Relaxed structures: Fm-3m Al(110) on F-43m GaP(110)

2 cells of Al(110) on 1 of GaP(110), with [001] along [1-10]; the film is strained by −3.4% and −3.4% in the plane and +3.8% along its normal. The learned potential PET-MAD placed the film on the substrate, for up to three pairs of terminations. DFT then relaxed up to 6 Å on each side of the interface, with the rest of the substrate held and the rest of the film rigid, and the same atoms of each slab alone.

The interface (18 Al, 10 Ga and 10 P atoms), relaxed in r2SCAN+rVV10:
38
Lattice="3.8427 0 0 0 5.4344 0 0 0 44.8" pbc="T T F"
P 3.837 1.202 6.737
Ga 1.916 2.338 7.337
Ga 3.842 0.001 8.786
P 1.919 4.078 8.872
P 3.842 1.336 10.763
Ga 1.922 2.704 10.8
Ga 0 0 12.699
P 1.921 4.076 12.699
P 0 1.359 14.621
Ga 1.921 2.717 14.621
Ga 0 0 16.542
P 1.921 4.076 16.542
P 0 1.359 18.463
Ga 1.921 2.717 18.463
P 1.921 4.074 20.382
Ga 0 5.424 20.376
P 3.834 1.359 22.287
Ga 1.916 2.7 22.29
Ga 0.02 0.052 24.231
P 1.935 4.054 24.207
Al 1.172 3.505 26.406
Al 0.993 0.853 26.495
Al 2.989 2.2 27.904
Al 2.986 4.89 27.885
Al 1.058 0.825 29.382
Al 1.062 3.542 29.402
Al 2.987 2.177 30.838
Al 2.985 4.904 30.827
Al 1.066 0.817 32.3
Al 1.066 3.535 32.3
Al 2.986 2.173 33.773
Al 2.986 4.89 33.773
Al 1.068 0.81 35.213
Al 1.068 3.527 35.213
Al 2.99 2.164 36.699
Al 2.99 4.881 36.699
Al 1.069 0.803 38.117
Al 1.069 3.52 38.117

The slab of F-43m GaP(110) alone (10 Ga and 10 P atoms), relaxed in r2SCAN+rVV10:
20
Lattice="3.8427 0 0 0 5.4344 0 0 0 30.72" pbc="T T F"
P 3.837 1.202 6.516
Ga 1.916 2.338 7.117
Ga 3.842 0.001 8.566
P 1.919 4.078 8.652
P 3.842 1.336 10.543
Ga 1.922 2.704 10.581
Ga 0 0 12.479
P 1.921 4.076 12.479
P 0 1.359 14.401
Ga 1.921 2.717 14.401
Ga 0 0 16.322
P 1.921 4.076 16.322
P 0 1.359 18.243
Ga 1.921 2.717 18.243
Ga 0.002 5.419 20.14
P 1.921 4.053 20.178
P 0 1.359 22.07
Ga 1.922 2.717 22.153
Ga 3.841 5.053 23.602
P 1.921 3.918 24.203

The strained slab of Fm-3m Al(110) alone (18 Al atoms), relaxed in r2SCAN+rVV10:
18
Lattice="3.8427 0 0 0 5.4344 0 0 0 25.6" pbc="T T F"
Al 1.064 0.825 7.093
Al 1.064 3.542 7.093
Al 2.985 2.184 8.45
Al 2.985 4.901 8.45
Al 1.064 0.826 9.918
Al 1.064 3.543 9.918
Al 2.985 2.185 11.345
Al 2.985 4.903 11.345
Al 1.064 0.828 12.798
Al 1.064 3.545 12.798
Al 2.984 2.183 14.27
Al 2.984 4.901 14.27
Al 1.066 0.821 15.711
Al 1.066 3.538 15.711
Al 2.988 2.174 17.197
Al 2.988 4.892 17.197
Al 1.067 0.813 18.614
Al 1.067 3.53 18.614
